Relaxed structures from a DFT study of CNH adsorbed on Si-terminated ZrSi2(021) (axes c < a < b)

They can include metastable forms and reference structures, such as a clean host or a free molecule. Learned potentials proposed many of the starting structures, and made any amorphous part.

A slab (CHNSi36Zr18), relaxed in rev-vdW-DF2 with the first 30 atoms held:
57
Lattice="9.9472 0 0 -3.7619 9.2084 0 0 0 25" pbc="T T F"
Si 2.498 0.55 6
Si 4.559 3.619 6
Si 6.621 6.689 6
Si 7.399 1.712 6.352
Si -0.487 4.781 6.352
Si 1.575 7.851 6.352
Zr 9.669 0.187 7.045
Zr 1.783 3.256 7.045
Zr 3.845 6.326 7.045
Zr 4.782 1.242 7.301
Zr 6.844 4.311 7.301
Zr -1.041 7.381 7.301
Si -0.833 2.787 7.994
Si 1.229 5.856 7.994
Si 3.291 8.926 7.994
Si 2.007 0.879 8.345
Si 4.068 3.949 8.345
Si 6.13 7.018 8.345
Si 5.917 2.707 9.291
Si -1.969 5.777 9.291
Si 0.093 8.846 9.291
Si 8.756 0.8 9.642
Si 0.871 3.869 9.642
Si 2.932 6.939 9.642
Zr 3.141 2.345 10.335
Zr 5.202 5.414 10.335
Zr -2.683 8.484 10.335
Zr 6.14 0.33 10.591
Zr 8.202 3.4 10.591
Zr 0.316 6.469 10.591
Si 0.526 1.884 11.295
Si 2.582 4.961 11.255
Si 4.63 8.024 11.281
Si -0.395 9.175 11.635
Si 5.388 3.069 11.656
Si -2.503 6.135 11.657
Si 7.196 1.831 12.591
Si -0.679 4.911 12.575
Si 1.393 7.949 12.646
Si 2.262 2.927 12.995
Si 4.321 6.012 12.986
Si -3.625 9.056 12.973
Zr 6.608 4.476 13.647
Zr 4.533 1.374 13.651
Zr -1.256 7.578 13.677
Zr -0.467 2.514 13.849
Zr 1.673 5.504 13.818
Zr 3.73 8.636 13.878
Si 3.902 4.103 14.506
Si 5.933 7.142 14.538
Si 1.638 1.118 14.623
Si 6.99 1.972 14.934
Si -0.852 5.05 14.911
C 3.165 0.308 15.106
Si 1.361 7.91 15.082
N -0.272 8.332 15.758
H -0.794 7.966 16.564

A slab (CHNSi36Zr18), relaxed in rev-vdW-DF2 with the first 30 atoms held:
57
Lattice="9.9472 0 0 -3.7619 9.2084 0 0 0 25" pbc="T T F"
Si 2.498 0.55 6
Si 4.559 3.619 6
Si 6.621 6.689 6
Si 7.399 1.712 6.352
Si -0.487 4.781 6.352
Si 1.575 7.851 6.352
Zr 9.669 0.187 7.045
Zr 1.783 3.256 7.045
Zr 3.845 6.326 7.045
Zr 4.782 1.242 7.301
Zr 6.844 4.311 7.301
Zr -1.041 7.381 7.301
Si -0.833 2.787 7.994
Si 1.229 5.856 7.994
Si 3.291 8.926 7.994
Si 2.007 0.879 8.345
Si 4.068 3.949 8.345
Si 6.13 7.018 8.345
Si 5.917 2.707 9.291
Si -1.969 5.777 9.291
Si 0.093 8.846 9.291
Si 8.756 0.8 9.642
Si 0.871 3.869 9.642
Si 2.932 6.939 9.642
Zr 3.141 2.345 10.335
Zr 5.202 5.414 10.335
Zr -2.683 8.484 10.335
Zr 6.14 0.33 10.591
Zr 8.202 3.4 10.591
Zr 0.316 6.469 10.591
Si 0.515 1.888 11.275
Si 2.579 4.931 11.317
Si 4.628 8.016 11.275
Si 5.412 3.035 11.657
Si -2.498 6.136 11.654
Si -0.429 9.202 11.662
Si 7.257 1.815 12.596
Si -0.678 4.91 12.591
Si 1.381 7.986 12.605
Si 4.313 6.09 12.95
Si 2.259 2.945 12.983
Si -3.602 9.087 12.97
Zr 4.541 1.439 13.695
Zr 6.544 4.466 13.659
Zr -1.302 7.539 13.66
Zr -0.399 2.521 13.846
Zr 1.619 5.592 13.885
Zr 3.698 8.632 13.867
Si 1.741 0.951 14.509
Si 5.926 7.188 14.531
Si 3.809 4.109 14.585
Si -0.893 5.041 14.935
Si 1.179 8.128 14.954
Si 7.116 1.993 15.082
C 5.603 3.041 15.213
N 4.283 2.688 15.629
H 4.078 2.399 16.59

A slab (CHNSi36Zr18), relaxed in rev-vdW-DF2 with the first 30 atoms held:
57
Lattice="9.9472 0 0 -3.7619 9.2084 0 0 0 25" pbc="T T F"
Si 2.498 0.55 6
Si 4.559 3.619 6
Si 6.621 6.689 6
Si 7.399 1.712 6.352
Si -0.487 4.781 6.352
Si 1.575 7.851 6.352
Zr 9.669 0.187 7.045
Zr 1.783 3.256 7.045
Zr 3.845 6.326 7.045
Zr 4.782 1.242 7.301
Zr 6.844 4.311 7.301
Zr -1.041 7.381 7.301
Si -0.833 2.787 7.994
Si 1.229 5.856 7.994
Si 3.291 8.926 7.994
Si 2.007 0.879 8.345
Si 4.068 3.949 8.345
Si 6.13 7.018 8.345
Si 5.917 2.707 9.291
Si -1.969 5.777 9.291
Si 0.093 8.846 9.291
Si 8.756 0.8 9.642
Si 0.871 3.869 9.642
Si 2.932 6.939 9.642
Zr 3.141 2.345 10.335
Zr 5.202 5.414 10.335
Zr -2.683 8.484 10.335
Zr 6.14 0.33 10.591
Zr 8.202 3.4 10.591
Zr 0.316 6.469 10.591
Si 4.644 8.025 11.211
Si 0.507 1.872 11.29
Si 2.56 4.931 11.263
Si 5.38 3.067 11.665
Si -2.461 6.119 11.678
Si -0.429 9.186 11.7
Si 7.219 1.864 12.575
Si -0.632 4.907 12.625
Si 1.367 7.965 12.627
Si 4.31 5.969 12.856
Si 2.258 2.915 13.015
Si -3.559 9.094 13.061
Zr 6.622 4.441 13.642
Zr 4.565 1.405 13.662
Zr -1.258 7.536 13.736
Zr 3.699 8.624 13.717
Zr -0.4 2.501 13.879
Zr 1.784 5.601 13.887
Si 3.932 4.034 14.466
Si 5.757 6.99 14.539
Si 1.807 1.022 14.572
Si 7.029 1.926 14.913
Si -0.795 5.044 14.967
C 2.886 7.089 15.244
Si 1.292 8.138 15.156
N 4.224 7.395 15.605
H 4.369 7.945 16.459

A slab (CHNSi36Zr18), relaxed in rev-vdW-DF2 with the first 30 atoms held:
57
Lattice="9.9472 0 0 -3.7619 9.2084 0 0 0 25" pbc="T T F"
Si 2.498 0.55 6
Si 4.559 3.619 6
Si 6.621 6.689 6
Si 7.399 1.712 6.352
Si -0.487 4.781 6.352
Si 1.575 7.851 6.352
Zr 9.669 0.187 7.045
Zr 1.783 3.256 7.045
Zr 3.845 6.326 7.045
Zr 4.782 1.242 7.301
Zr 6.844 4.311 7.301
Zr -1.041 7.381 7.301
Si -0.833 2.787 7.994
Si 1.229 5.856 7.994
Si 3.291 8.926 7.994
Si 2.007 0.879 8.345
Si 4.068 3.949 8.345
Si 6.13 7.018 8.345
Si 5.917 2.707 9.291
Si -1.969 5.777 9.291
Si 0.093 8.846 9.291
Si 8.756 0.8 9.642
Si 0.871 3.869 9.642
Si 2.932 6.939 9.642
Zr 3.141 2.345 10.335
Zr 5.202 5.414 10.335
Zr -2.683 8.484 10.335
Zr 6.14 0.33 10.591
Zr 8.202 3.4 10.591
Zr 0.316 6.469 10.591
Si 0.519 1.889 11.274
Si 2.572 4.952 11.273
Si 4.633 8.017 11.288
Si -2.477 6.128 11.649
Si -0.426 9.192 11.649
Si 5.401 3.044 11.67
Si 7.236 1.822 12.612
Si -0.662 4.902 12.602
Si 1.399 7.967 12.599
Si -3.566 9.101 12.943
Si 2.264 2.945 13.013
Si 4.291 5.993 13.005
Zr 4.524 1.369 13.625
Zr 6.62 4.478 13.623
Zr -1.272 7.54 13.612
Zr -0.385 2.49 13.907
Zr 1.654 5.57 13.875
Zr 3.765 8.662 13.982
Si 5.998 7.099 14.385
Si 1.837 0.99 14.491
Si 3.858 4.085 14.542
Si -0.872 5.041 14.944
Si 1.196 8.104 14.935
Si 6.861 2.088 14.994
C 8.472 1.17 15.449
N 4.726 9.198 16.023
H 5.641 8.885 16.385
